Relaxed structures from a DFT study of one NO molecule in amorphous SiO2

They can include metastable forms, forms that only their symmetry keeps from distorting, and reference structures, such as a clean host or a free molecule. Many lattices were held, and may come from another functional. Learned potentials proposed many of the starting structures, and made any amorphous part.

A cell of the film with one added NO (1 N, 73 O and 36 Si atoms, net moment 1 μB), relaxed in r2SCAN+rVV10:
110
Lattice="11.3752 -0.1831 0.0838 -0.1831 11.777 0.3769 0.0838 0.3769 11.9592" pbc="T T T"
O 2.442 0.186 0.263
Si 6.568 1.866 0.262
Si 2.955 10.508 0.485
Si 1.82 1.618 0.699
O 10.878 10.85 0.675
O 5.269 1.676 1.209
O 7.765 2.398 1.186
Si 3.941 5.626 1.317
O 0.387 1.668 1.439
O 4.566 4.176 1.629
Si 9.662 5.674 1.749
O 2.809 2.276 1.789
O 5.012 6.672 1.9
O 3.505 9.993 1.895
O 2.486 5.822 1.975
O 9.101 9.672 2.004
Si 4.336 2.655 2.104
O 11.231 5.503 2.109
Si 10.576 10.3 2.177
O 8.817 4.448 2.375
O 9.123 7.038 2.371
O 6.851 8.414 2.446
Si 8.332 2.927 2.593
O 0.249 9.345 2.564
Si 8.436 8.421 2.749
Si 10.983 1.258 2.913
O 9.552 1.954 2.932
Si 1.189 5.85 2.929
Si 5.673 7.504 3.085
O 10.611 11.427 3.348
Si 3.733 9.784 3.46
O 4.662 2.535 3.688
O 7.251 2.819 3.795
O 1.159 7.232 3.778
O 4.554 8.431 3.766
Si 0.926 8.824 3.948
O 1.304 4.6 3.959
O 4.611 11.023 4.011
O 0.412 2.086 4.079
O 6.29 6.559 4.243
O 2.31 9.629 4.198
O 8.747 8.636 4.31
Si 5.95 2.378 4.668
Si 0.411 3.546 4.794
O 10.28 3.973 4.996
O 7.086 10.499 5.043
O 6.001 0.87 5.24
O 0.005 9.15 5.215
O 8.597 6.021 5.341
Si 5.604 11.091 5.291
Si 7.109 6.622 5.638
Si 8.038 9.32 5.577
O 5.86 3.276 6.012
Si 9.431 4.836 6.064
O 0.988 3.35 6.287
O 7.175 8.12 6.255
O 4.975 10.135 6.434
O 9.2 9.84 6.557
Si 10.752 9.392 6.715
O 8.337 3.878 6.78
O 6.409 5.7 6.758
Si 6.752 4.138 7.045
O 10.451 5.487 7.129
O 2.709 11.081 7.147
O 0.115 10.846 7.282
O 2.979 8.462 7.388
Si 3.758 9.898 7.452
Si 0.665 2.583 7.654
O 10.849 8.106 7.679
O 1.568 1.259 7.78
O 10.472 1.902 7.861
O 1.331 6.478 8.044
Si 1.409 11.439 8.036
Si 11.097 6.577 8.127
O 6.478 3.861 8.605
Si 2.523 7.437 8.579
N 4.795 1.415 8.939
O 0.943 3.558 8.918
O 4.316 10.006 8.944
O 3.85 6.687 9.125
O 8.387 0.94 9.347
Si 9.97 1.263 9.265
O 1.616 10.759 9.49
O 4.032 1.981 9.613
O 10.357 6.463 9.558
O 1.843 8.187 9.853
O 10.587 11.663 9.961
Si 6.888 4.482 10.051
O 6.499 10.663 10.128
O 8.498 4.71 10.184
O 6.125 5.9 10.265
Si 5.08 9.939 10.339
Si 0.393 3.387 10.441
Si 4.796 6.811 10.446
O 10.467 2.22 10.481
Si 1.259 9.534 10.487
Si 9.838 5.475 10.721
O 5.211 8.365 10.734
O 11.026 9.299 10.85
Si 7.528 11.683 10.807
O 6.377 3.376 11.106
O 11.133 4.563 11.09
Si 10.293 10.699 11.237
O 1.643 2.878 11.327
O 8.69 10.709 11.392
O 4.286 10.85 11.418
O 7.023 0.81 11.576
O 3.925 6.252 11.689
O 1.97 9.801 11.908
O 9.49 6.2 12.116

A cell of the film with one added NO (1 N, 73 O and 36 Si atoms, net moment 1 μB), relaxed in r2SCAN+rVV10:
110
Lattice="11.3752 -0.1831 0.0838 -0.1831 11.777 0.3769 0.0838 0.3769 11.9592" pbc="T T T"
O 2.433 0.177 0.288
Si 6.565 1.876 0.266
Si 2.948 10.504 0.49
Si 1.82 1.618 0.705
O 10.867 10.853 0.674
O 5.267 1.684 1.214
O 7.765 2.397 1.194
Si 3.939 5.634 1.321
O 0.384 1.678 1.437
O 4.558 4.182 1.635
O 2.806 2.277 1.796
Si 9.659 5.681 1.752
O 5.012 6.677 1.905
O 3.514 9.976 1.89
O 2.482 5.835 1.975
O 9.091 9.683 2.012
Si 4.332 2.661 2.11
O 11.226 5.513 2.118
Si 10.569 10.308 2.179
O 8.812 4.456 2.377
O 9.113 7.047 2.366
O 6.844 8.424 2.461
Si 8.33 2.934 2.598
O 0.24 9.351 2.565
Si 8.43 8.428 2.755
Si 10.984 1.267 2.913
O 9.554 1.966 2.938
Si 1.187 5.86 2.933
Si 5.669 7.506 3.095
O 10.61 11.437 3.347
Si 3.733 9.781 3.458
O 4.661 2.543 3.694
O 7.25 2.825 3.802
O 1.158 7.242 3.782
O 4.545 8.426 3.779
Si 0.923 8.834 3.948
O 1.305 4.609 3.962
O 4.616 11.02 4.004
O 0.416 2.094 4.079
O 6.291 6.557 4.247
O 2.306 9.642 4.192
O 8.749 8.637 4.316
Si 5.949 2.382 4.674
Si 0.412 3.553 4.795
O 10.281 3.977 4.999
O 7.087 10.499 5.047
O 5.998 0.869 5.238
O 0.005 9.163 5.217
O 8.597 6.024 5.347
Si 5.603 11.091 5.288
Si 7.108 6.622 5.642
Si 8.037 9.319 5.583
O 5.86 3.272 6.022
Si 9.431 4.837 6.069
O 0.989 3.357 6.288
O 7.172 8.12 6.258
O 4.969 10.137 6.43
O 9.198 9.837 6.565
Si 10.751 9.395 6.72
O 8.337 3.879 6.783
O 6.407 5.699 6.76
Si 6.751 4.138 7.053
O 10.452 5.486 7.136
O 2.702 11.075 7.145
O 0.108 10.85 7.29
O 2.978 8.457 7.383
Si 3.754 9.894 7.447
Si 0.667 2.587 7.654
O 10.857 8.105 7.678
O 1.569 1.262 7.774
O 10.474 1.909 7.864
O 1.336 6.474 8.048
Si 1.407 11.441 8.038
Si 11.102 6.577 8.13
O 4.743 1.343 8.631
O 6.481 3.872 8.614
Si 2.524 7.438 8.581
O 0.954 3.557 8.92
O 4.313 9.998 8.94
O 3.855 6.696 9.131
Si 9.971 1.271 9.269
O 8.388 0.952 9.353
O 1.613 10.764 9.494
N 4.184 1.596 9.623
O 10.364 6.468 9.562
O 1.84 8.192 9.85
O 10.58 11.666 9.962
Si 6.894 4.493 10.057
O 6.481 10.695 10.118
O 8.506 4.714 10.187
O 6.133 5.913 10.271
Si 5.075 9.945 10.337
Si 0.403 3.388 10.443
O 10.475 2.224 10.485
Si 4.802 6.821 10.45
Si 1.254 9.537 10.486
Si 9.847 5.478 10.723
O 5.221 8.375 10.739
O 11.02 9.302 10.847
Si 7.525 11.694 10.809
O 6.381 3.394 11.118
O 11.144 4.566 11.09
Si 10.286 10.7 11.236
O 1.653 2.875 11.327
O 8.68 10.707 11.387
O 4.273 10.853 11.413
O 7.019 0.821 11.576
O 3.93 6.262 11.693
O 1.961 9.8 11.91
O 9.497 6.202 12.117

A cell of the film with one added NO (1 N, 73 O and 36 Si atoms, net moment 1 μB), relaxed in r2SCAN+rVV10:
110
Lattice="11.3752 -0.1831 0.0838 -0.1831 11.777 0.3769 0.0838 0.3769 11.9592" pbc="T T T"
O 2.438 0.184 0.28
Si 6.563 1.871 0.272
Si 2.951 10.508 0.496
Si 1.819 1.621 0.706
O 10.87 10.847 0.676
O 5.267 1.675 1.223
O 7.758 2.42 1.188
Si 3.938 5.627 1.334
O 0.382 1.675 1.437
O 4.563 4.175 1.643
O 2.804 2.278 1.799
Si 9.653 5.676 1.758
O 5.001 6.671 1.933
O 3.508 9.989 1.903
O 2.473 5.818 1.972
O 9.091 9.677 2.012
Si 4.332 2.655 2.118
O 11.222 5.502 2.112
Si 10.569 10.301 2.18
O 8.807 4.458 2.398
O 9.121 7.046 2.374
O 6.845 8.413 2.456
Si 8.325 2.934 2.601
O 0.24 9.346 2.571
Si 8.43 8.425 2.757
Si 10.977 1.261 2.909
O 9.548 1.96 2.928
Si 1.18 5.851 2.93
Si 5.669 7.508 3.108
O 10.606 11.431 3.346
Si 3.73 9.788 3.47
O 4.657 2.525 3.701
O 7.246 2.811 3.802
O 1.146 7.23 3.782
O 4.559 8.444 3.791
O 1.287 4.596 3.959
Si 0.92 8.824 3.953
O 4.602 11.033 4.021
O 0.405 2.081 4.08
O 2.304 9.628 4.201
O 6.299 6.573 4.268
O 8.743 8.639 4.318
Si 5.945 2.377 4.679
Si 0.401 3.538 4.798
O 10.273 3.962 5.009
N 3.685 5.458 5.037
O 7.08 10.5 5.049
O 0.004 9.15 5.224
O 5.996 0.869 5.259
Si 5.598 11.092 5.299
O 8.609 6.025 5.355
Si 8.04 9.329 5.586
Si 7.127 6.631 5.658
O 5.863 3.282 6.018
Si 9.433 4.832 6.079
O 3.513 5.463 6.189
O 0.992 3.344 6.287
O 7.19 8.127 6.277
O 4.97 10.13 6.437
O 9.205 9.856 6.559
Si 10.752 9.395 6.724
O 8.338 3.876 6.793
O 6.425 5.706 6.775
Si 6.752 4.138 7.058
O 10.457 5.48 7.142
O 2.711 11.082 7.156
O 0.119 10.844 7.293
O 2.971 8.46 7.394
Si 3.754 9.893 7.457
Si 0.67 2.583 7.66
O 10.837 8.105 7.685
O 1.573 1.261 7.795
O 10.477 1.902 7.868
Si 1.412 11.439 8.049
O 1.321 6.48 8.069
Si 11.089 6.578 8.141
O 6.473 3.86 8.613
Si 2.523 7.434 8.589
O 0.948 3.563 8.92
O 4.316 9.999 8.947
O 3.854 6.694 9.139
Si 9.975 1.264 9.274
O 8.391 0.949 9.364
O 1.614 10.758 9.502
O 10.337 6.461 9.567
O 1.848 8.188 9.865
O 10.581 11.657 9.964
Si 6.878 4.476 10.06
O 6.484 10.697 10.126
O 8.491 4.693 10.199
O 6.128 5.901 10.276
Si 5.077 9.948 10.345
Si 0.402 3.39 10.444
O 10.483 2.215 10.488
Si 4.803 6.82 10.459
Si 1.259 9.532 10.497
Si 9.829 5.467 10.729
O 5.225 8.375 10.741
Si 7.53 11.689 10.821
O 11.024 9.293 10.855
O 6.355 3.369 11.11
O 11.133 4.564 11.092
Si 10.288 10.692 11.239
O 1.656 2.879 11.327
O 8.684 10.697 11.392
O 4.278 10.852 11.425
O 7.032 0.814 11.596
O 3.937 6.265 11.707
O 1.963 9.802 11.921
O 9.479 6.189 12.124

A cell of the film with one added NO (1 N, 73 O and 36 Si atoms, net moment 1 μB), relaxed in r2SCAN+rVV10:
110
Lattice="11.3752 -0.1831 0.0838 -0.1831 11.777 0.3769 0.0838 0.3769 11.9592" pbc="T T T"
O 2.436 0.186 0.271
Si 6.564 1.868 0.271
Si 2.95 10.51 0.49
Si 1.819 1.621 0.704
O 10.879 10.846 0.671
O 5.271 1.669 1.226
O 7.759 2.423 1.185
Si 3.941 5.622 1.333
O 0.384 1.674 1.438
O 4.566 4.169 1.635
O 2.807 2.272 1.8
Si 9.66 5.665 1.753
O 5.009 6.663 1.924
O 3.502 9.997 1.901
O 2.484 5.812 1.986
O 9.109 9.665 2.002
Si 4.334 2.651 2.116
O 11.232 5.482 2.091
Si 10.582 10.295 2.173
O 8.813 4.452 2.401
O 9.148 7.037 2.38
O 6.865 8.397 2.427
Si 8.327 2.929 2.599
O 0.258 9.345 2.565
Si 8.445 8.415 2.748
Si 10.977 1.253 2.909
O 9.546 1.949 2.924
Si 1.178 5.835 2.926
Si 5.687 7.505 3.09
O 10.611 11.423 3.342
Si 3.735 9.784 3.464
O 4.657 2.534 3.701
O 7.247 2.805 3.8
O 1.132 7.215 3.777
O 4.586 8.452 3.769
Si 0.924 8.811 3.949
O 1.28 4.582 3.954
O 4.595 11.035 4.022
O 0.4 2.07 4.085
O 2.317 9.599 4.204
O 6.314 6.57 4.251
O 8.74 8.636 4.31
Si 5.946 2.374 4.678
Si 0.397 3.529 4.798
O 10.268 3.953 5.013
O 7.077 10.497 5.041
O 3.552 5.919 5.245
O 0.006 9.144 5.216
O 5.993 0.866 5.256
Si 5.595 11.089 5.297
O 8.611 6.022 5.36
Si 7.126 6.629 5.648
Si 8.038 9.326 5.578
O 5.862 3.279 6.015
Si 9.432 4.827 6.082
O 0.989 3.342 6.287
N 3.506 5.448 6.31
O 7.189 8.124 6.27
O 4.971 10.125 6.436
O 9.205 9.854 6.548
Si 10.751 9.39 6.715
O 8.332 3.877 6.798
O 6.411 5.704 6.76
Si 6.746 4.139 7.056
O 10.457 5.472 7.145
O 2.713 11.076 7.154
O 0.121 10.838 7.285
O 2.971 8.455 7.393
Si 3.755 9.887 7.456
Si 0.67 2.579 7.66
O 10.831 8.1 7.677
O 1.572 1.255 7.79
O 10.476 1.902 7.868
Si 1.412 11.434 8.043
O 1.318 6.477 8.067
Si 11.085 6.576 8.14
O 6.461 3.868 8.611
Si 2.525 7.427 8.587
O 0.95 3.558 8.92
O 4.319 9.991 8.946
O 3.857 6.697 9.146
Si 9.976 1.261 9.273
O 8.391 0.949 9.365
O 1.613 10.752 9.496
O 10.331 6.463 9.565
O 1.845 8.182 9.861
O 10.581 11.653 9.959
Si 6.873 4.475 10.06
O 6.486 10.695 10.125
O 8.487 4.689 10.193
O 6.127 5.901 10.286
Si 5.078 9.947 10.345
Si 0.402 3.389 10.443
O 10.486 2.21 10.489
Si 4.803 6.821 10.465
Si 1.259 9.527 10.493
Si 9.824 5.464 10.725
O 5.227 8.375 10.749
Si 7.532 11.687 10.821
O 11.025 9.29 10.853
O 6.353 3.363 11.106
O 11.129 4.562 11.085
Si 10.291 10.69 11.236
O 1.656 2.885 11.33
O 8.687 10.697 11.392
O 4.279 10.854 11.422
O 7.034 0.81 11.597
O 3.93 6.263 11.708
O 1.966 9.8 11.915
O 9.471 6.181 12.122

A cell of the film with one added NO (1 N, 73 O and 36 Si atoms, net moment 1 μB), relaxed in r2SCAN+rVV10:
110
Lattice="11.3752 -0.1831 0.0838 -0.1831 11.777 0.3769 0.0838 0.3769 11.9592" pbc="T T T"
O 2.425 0.167 0.304
Si 6.569 1.886 0.271
Si 2.935 10.492 0.497
Si 1.813 1.613 0.704
O 10.888 10.847 0.676
O 5.273 1.69 1.22
O 7.766 2.432 1.186
Si 3.941 5.64 1.318
O 0.378 1.687 1.439
O 4.565 4.189 1.626
O 2.806 2.288 1.78
Si 9.676 5.677 1.771
O 5.025 6.686 1.878
O 3.498 9.959 1.895
O 2.498 5.839 1.998
O 9.114 9.67 2
Si 4.331 2.67 2.105
O 11.244 5.515 2.137
Si 10.588 10.3 2.181
O 8.835 4.452 2.403
O 9.123 7.04 2.387
O 6.857 8.425 2.46
Si 8.332 2.936 2.603
O 0.259 9.349 2.581
Si 8.444 8.428 2.755
Si 10.978 1.265 2.913
O 9.538 1.943 2.939
Si 1.202 5.861 2.954
Si 5.679 7.501 3.08
O 10.623 11.432 3.347
Si 3.74 9.771 3.461
O 4.651 2.555 3.691
O 7.242 2.826 3.796
O 1.173 7.24 3.805
O 4.554 8.415 3.772
O 1.316 4.607 3.98
Si 0.936 8.832 3.968
O 4.633 11.012 3.989
O 0.409 2.097 4.076
O 6.293 6.537 4.224
O 2.321 9.638 4.214
O 8.763 8.66 4.311
Si 5.939 2.391 4.669
Si 0.412 3.551 4.801
O 10.282 3.98 4.999
O 7.099 10.523 5.058
O 5.981 0.878 5.233
O 0.015 9.153 5.237
O 8.598 6.033 5.341
Si 5.607 11.098 5.282
Si 7.103 6.622 5.624
Si 8.039 9.327 5.579
O 5.857 3.282 6.017
Si 9.429 4.845 6.064
O 7.147 8.128 6.216
O 0.983 3.342 6.295
O 4.963 10.148 6.421
O 9.199 9.822 6.575
Si 10.753 9.388 6.736
O 8.334 3.888 6.777
O 6.406 5.708 6.753
Si 6.749 4.148 7.048
O 10.449 5.495 7.128
O 2.702 11.095 7.157
O 0.108 10.85 7.296
O 2.977 8.475 7.385
Si 3.754 9.911 7.448
Si 0.653 2.583 7.665
O 10.861 8.104 7.706
O 1.561 1.263 7.813
O 10.462 1.894 7.86
O 1.351 6.473 8.015
Si 11.117 6.566 8.129
Si 1.402 11.443 8.053
O 6.482 3.879 8.608
Si 2.524 7.442 8.569
O 0.914 3.569 8.924
O 4.323 10.018 8.935
O 8.087 8.302 9.027
O 3.851 6.697 9.12
O 8.377 0.936 9.348
Si 9.96 1.252 9.263
O 1.607 10.749 9.5
O 10.423 6.42 9.577
O 1.828 8.178 9.844
O 10.575 11.649 9.956
Si 6.884 4.493 10.057
N 8.113 7.989 10.149
O 8.494 4.726 10.199
O 6.477 10.692 10.151
O 6.11 5.908 10.277
Si 5.062 9.955 10.345
O 10.458 2.2 10.483
Si 0.381 3.37 10.451
Si 4.78 6.821 10.451
Si 1.245 9.52 10.489
Si 9.846 5.467 10.743
O 5.195 8.377 10.734
Si 7.524 11.694 10.826
O 11.009 9.291 10.852
O 6.366 3.383 11.106
O 11.118 4.527 11.135
Si 10.29 10.699 11.244
O 1.646 2.843 11.309
O 8.687 10.722 11.408
O 4.257 10.857 11.42
O 7.031 0.828 11.594
O 3.903 6.264 11.69
O 1.953 9.784 11.912
O 9.515 6.195 12.139

A cell of the film with one added NO (1 N, 73 O and 36 Si atoms, net moment 1 μB), relaxed in r2SCAN+rVV10:
110
Lattice="11.3752 -0.1831 0.0838 -0.1831 11.777 0.3769 0.0838 0.3769 11.9592" pbc="T T T"
O 2.428 0.158 0.323
Si 6.567 1.887 0.268
Si 2.937 10.484 0.501
Si 1.813 1.607 0.706
O 10.892 10.847 0.674
O 5.271 1.694 1.218
O 7.764 2.434 1.183
Si 3.94 5.645 1.315
O 0.377 1.688 1.439
O 4.566 4.194 1.62
O 2.804 2.296 1.775
Si 9.676 5.678 1.77
O 5.023 6.691 1.876
O 3.506 9.939 1.893
O 2.498 5.841 1.998
O 9.116 9.669 1.994
Si 4.329 2.676 2.101
O 11.243 5.513 2.136
Si 10.589 10.301 2.179
O 8.833 4.454 2.4
O 9.126 7.042 2.385
O 6.859 8.426 2.459
Si 8.33 2.938 2.6
O 0.259 9.351 2.586
Si 8.446 8.43 2.753
Si 10.975 1.266 2.913
O 9.536 1.945 2.936
Si 1.201 5.859 2.953
Si 5.683 7.5 3.08
O 10.619 11.434 3.344
Si 3.744 9.764 3.462
O 4.647 2.563 3.687
O 7.239 2.829 3.793
O 1.17 7.238 3.805
O 4.561 8.411 3.781
O 1.318 4.605 3.978
Si 0.937 8.831 3.971
O 4.633 11.01 3.982
O 0.405 2.097 4.077
O 6.302 6.531 4.217
O 2.324 9.634 4.214
O 8.767 8.667 4.308
Si 5.935 2.396 4.665
Si 0.411 3.552 4.8
O 10.283 3.986 4.995
O 7.1 10.531 5.055
O 5.975 0.883 5.227
O 0.021 9.147 5.245
O 8.605 6.042 5.345
Si 5.606 11.102 5.277
Si 7.106 6.626 5.621
Si 8.039 9.333 5.574
O 5.853 3.286 6.014
Si 9.43 4.847 6.062
O 7.142 8.136 6.204
O 0.978 3.343 6.295
O 4.96 10.154 6.417
O 9.2 9.828 6.568
O 6.407 5.713 6.749
Si 10.751 9.384 6.739
O 8.331 3.888 6.767
Si 6.748 4.151 7.043
O 10.45 5.486 7.134
O 2.701 11.101 7.161
O 0.11 10.84 7.305
O 2.977 8.481 7.381
Si 3.754 9.917 7.446
Si 0.646 2.584 7.664
O 10.84 8.099 7.711
O 1.553 1.265 7.814
O 10.455 1.895 7.858
O 1.35 6.48 8.007
Si 11.115 6.561 8.131
Si 1.401 11.444 8.058
O 6.486 3.881 8.604
Si 2.524 7.447 8.564
O 0.904 3.569 8.926
O 4.327 10.02 8.932
O 3.849 6.701 9.117
N 8.147 8.225 9.064
O 8.37 0.934 9.346
Si 9.954 1.248 9.259
O 1.61 10.757 9.508
O 10.434 6.407 9.585
O 1.827 8.183 9.838
O 10.57 11.646 9.951
Si 6.882 4.494 10.055
O 8.492 4.731 10.201
O 8.143 8.038 10.213
O 6.478 10.687 10.153
O 6.103 5.904 10.275
Si 5.06 9.955 10.344
Si 4.778 6.822 10.448
O 10.452 2.193 10.482
Si 0.377 3.359 10.453
Si 1.245 9.523 10.49
Si 9.852 5.456 10.749
O 5.194 8.378 10.732
Si 7.522 11.693 10.827
O 11.009 9.292 10.851
O 6.366 3.38 11.1
O 11.116 4.512 11.15
Si 10.288 10.7 11.243
O 1.645 2.823 11.302
O 8.687 10.727 11.413
O 4.254 10.856 11.418
O 7.026 0.828 11.594
O 3.898 6.27 11.688
O 1.952 9.779 11.915
O 9.515 6.198 12.136

A cell of the film with one added NO (1 N, 73 O and 36 Si atoms, net moment 1 μB), relaxed in r2SCAN+rVV10:
110
Lattice="11.3752 -0.1831 0.0838 -0.1831 11.777 0.3769 0.0838 0.3769 11.9592" pbc="T T T"
O 2.448 0.179 0.239
Si 6.577 1.861 0.285
Si 2.946 10.494 0.459
Si 1.847 1.609 0.706
O 10.846 10.818 0.692
O 5.29 1.677 1.247
O 7.777 2.427 1.185
Si 3.919 5.639 1.295
O 0.401 1.654 1.414
O 4.502 4.164 1.561
O 2.82 2.212 1.839
Si 9.649 5.705 1.76
O 5.027 6.636 1.897
O 3.488 9.954 1.863
O 2.47 5.855 1.966
Si 4.334 2.663 2.111
O 9.031 9.732 2.063
O 11.211 5.526 2.151
Si 10.529 10.317 2.206
O 9.098 7.086 2.334
O 8.781 4.495 2.391
O 6.809 8.422 2.51
Si 8.344 2.957 2.591
O 0.178 9.341 2.594
Si 8.4 8.444 2.777
Si 11.008 1.286 2.902
O 9.597 2.02 2.896
Si 1.187 5.876 2.945
Si 5.634 7.478 3.104
Si 3.705 9.755 3.429
O 10.605 11.46 3.358
O 4.679 2.618 3.693
O 7.28 2.785 3.804
O 1.162 7.256 3.793
O 4.47 8.373 3.754
O 4.634 10.969 3.947
O 1.326 4.632 3.98
Si 0.899 8.844 3.962
O 0.454 2.123 4.051
O 2.277 9.671 4.173
O 6.238 6.529 4.264
O 8.741 8.615 4.339
Si 5.958 2.376 4.663
Si 0.426 3.566 4.798
O 10.297 4 4.987
O 7.084 10.481 5.064
O 5.934 0.848 5.179
O -0.002 9.159 5.246
O 8.566 6.011 5.32
Si 5.586 11.061 5.253
Si 7.077 6.595 5.645
Si 8.019 9.288 5.605
N 9.297 0.966 5.66
O 5.913 3.231 6.034
Si 9.441 4.86 6.051
O 0.979 3.349 6.3
O 7.133 8.094 6.26
O 8.374 0.858 6.361
O 4.931 10.112 6.385
O 9.173 9.769 6.613
Si 10.746 9.4 6.746
O 8.378 3.897 6.804
O 6.405 5.666 6.774
Si 6.785 4.113 7.066
O 10.461 5.554 7.087
O 2.677 11.063 7.12
O 0.07 10.899 7.273
O 2.961 8.449 7.385
Si 3.734 9.887 7.427
Si 0.696 2.594 7.684
O 10.92 8.142 7.737
O 1.59 1.261 7.797
O 10.507 1.927 7.94
Si 1.393 11.44 8.024
O 1.34 6.451 8.062
Si 11.113 6.589 8.135
O 6.511 3.835 8.622
Si 2.53 7.421 8.582
O 1.001 3.566 8.943
O 4.324 10.017 8.905
O 3.873 6.687 9.109
Si 10.013 1.277 9.342
O 8.425 0.981 9.431
O 10.342 6.441 9.547
O 1.594 10.722 9.459
O 1.853 8.163 9.863
O 10.591 11.65 9.997
Si 6.896 4.459 10.071
O 6.485 10.73 10.1
O 8.508 4.68 10.226
O 6.13 5.879 10.28
Si 5.087 9.955 10.302
Si 4.817 6.822 10.431
Si 0.459 3.409 10.47
Si 1.244 9.511 10.472
O 10.556 2.212 10.55
Si 9.851 5.464 10.731
O 5.257 8.378 10.683
O 11.013 9.269 10.846
Si 7.537 11.687 10.837
O 6.365 3.346 11.111
O 11.169 4.581 11.094
Si 10.28 10.663 11.251
O 1.72 2.922 11.357
O 8.673 10.663 11.388
O 4.274 10.833 11.392
O 7.036 0.791 11.628
O 3.918 6.309 11.675
O 1.945 9.802 11.891
O 9.51 6.201 12.12

A cell of the film with one added NO (1 N, 73 O and 36 Si atoms, net moment 1 μB), relaxed in r2SCAN+rVV10:
110
Lattice="11.3752 -0.1831 0.0838 -0.1831 11.777 0.3769 0.0838 0.3769 11.9592" pbc="T T T"
O 2.475 0.197 0.228
Si 6.573 1.853 0.285
Si 2.956 10.504 0.467
Si 1.869 1.621 0.703
O 10.841 10.82 0.697
O 7.776 2.43 1.172
O 5.292 1.674 1.255
Si 3.92 5.633 1.304
O 0.429 1.641 1.418
O 4.539 4.177 1.604
Si 9.641 5.718 1.739
O 2.833 2.24 1.836
O 4.995 6.67 1.896
O 3.478 9.977 1.883
O 2.461 5.824 1.96
Si 4.351 2.666 2.126
O 11.199 5.529 2.14
O 9.014 9.749 2.074
Si 10.516 10.327 2.212
O 9.099 7.105 2.306
O 8.758 4.519 2.369
O 6.801 8.424 2.519
Si 8.35 2.973 2.571
O 0.164 9.351 2.602
O 9.629 2.067 2.846
Si 8.394 8.45 2.776
Si 11.015 1.294 2.893
Si 1.176 5.871 2.934
Si 5.618 7.49 3.11
Si 3.694 9.771 3.448
O 10.584 11.473 3.359
O 4.697 2.59 3.708
O 7.298 2.788 3.792
O 1.166 7.259 3.772
O 4.466 8.394 3.771
O 1.3 4.633 3.981
Si 0.891 8.841 3.961
O 4.618 10.985 3.98
O 0.445 2.115 4.062
O 2.263 9.676 4.184
O 6.208 6.526 4.264
O 8.743 8.596 4.338
Si 5.991 2.367 4.665
Si 0.409 3.562 4.799
O 10.272 3.977 4.99
O 7.082 10.456 5.062
O 5.994 0.84 5.19
O 8.538 5.989 5.294
O -0.009 9.133 5.252
Si 5.595 11.056 5.268
O 9.286 0.857 5.481
Si 7.057 6.582 5.639
Si 8.021 9.267 5.606
O 5.941 3.224 6.031
Si 9.436 4.869 6.044
N 8.478 0.938 6.317
O 0.961 3.352 6.303
O 7.131 8.077 6.26
O 4.945 10.121 6.413
O 9.172 9.752 6.614
Si 10.748 9.398 6.749
O 8.393 3.925 6.847
O 6.391 5.658 6.776
O 10.477 5.597 7.034
Si 6.791 4.112 7.076
O 2.683 11.068 7.127
O 0.073 10.905 7.255
O 2.966 8.452 7.395
Si 3.737 9.891 7.443
Si 0.681 2.592 7.684
O 1.579 1.262 7.796
O 10.937 8.159 7.762
O 10.491 1.923 7.944
Si 1.389 11.442 8.02
O 1.343 6.454 8.066
Si 11.117 6.596 8.123
O 6.5 3.825 8.626
Si 2.532 7.422 8.59
O 0.991 3.567 8.941
O 4.314 10.017 8.927
O 3.872 6.683 9.116
Si 10.008 1.274 9.351
O 8.42 0.984 9.452
O 10.326 6.416 9.519
O 1.584 10.721 9.454
O 1.858 8.165 9.873
O 10.584 11.643 9.998
Si 6.889 4.446 10.074
O 6.49 10.717 10.104
O 8.502 4.661 10.231
O 6.132 5.871 10.281
Si 5.092 9.945 10.316
Si 4.818 6.811 10.437
Si 0.459 3.409 10.472
Si 1.247 9.514 10.476
O 10.563 2.204 10.557
Si 9.844 5.456 10.72
O 5.257 8.367 10.693
Si 7.535 11.679 10.846
O 11.017 9.267 10.858
O 6.35 3.334 11.11
O 11.163 4.58 11.094
Si 10.279 10.66 11.256
O 1.726 2.935 11.357
O 8.672 10.655 11.395
O 4.295 10.825 11.414
O 7.028 0.778 11.638
O 3.924 6.281 11.679
O 1.952 9.818 11.892
O 9.508 6.213 12.098
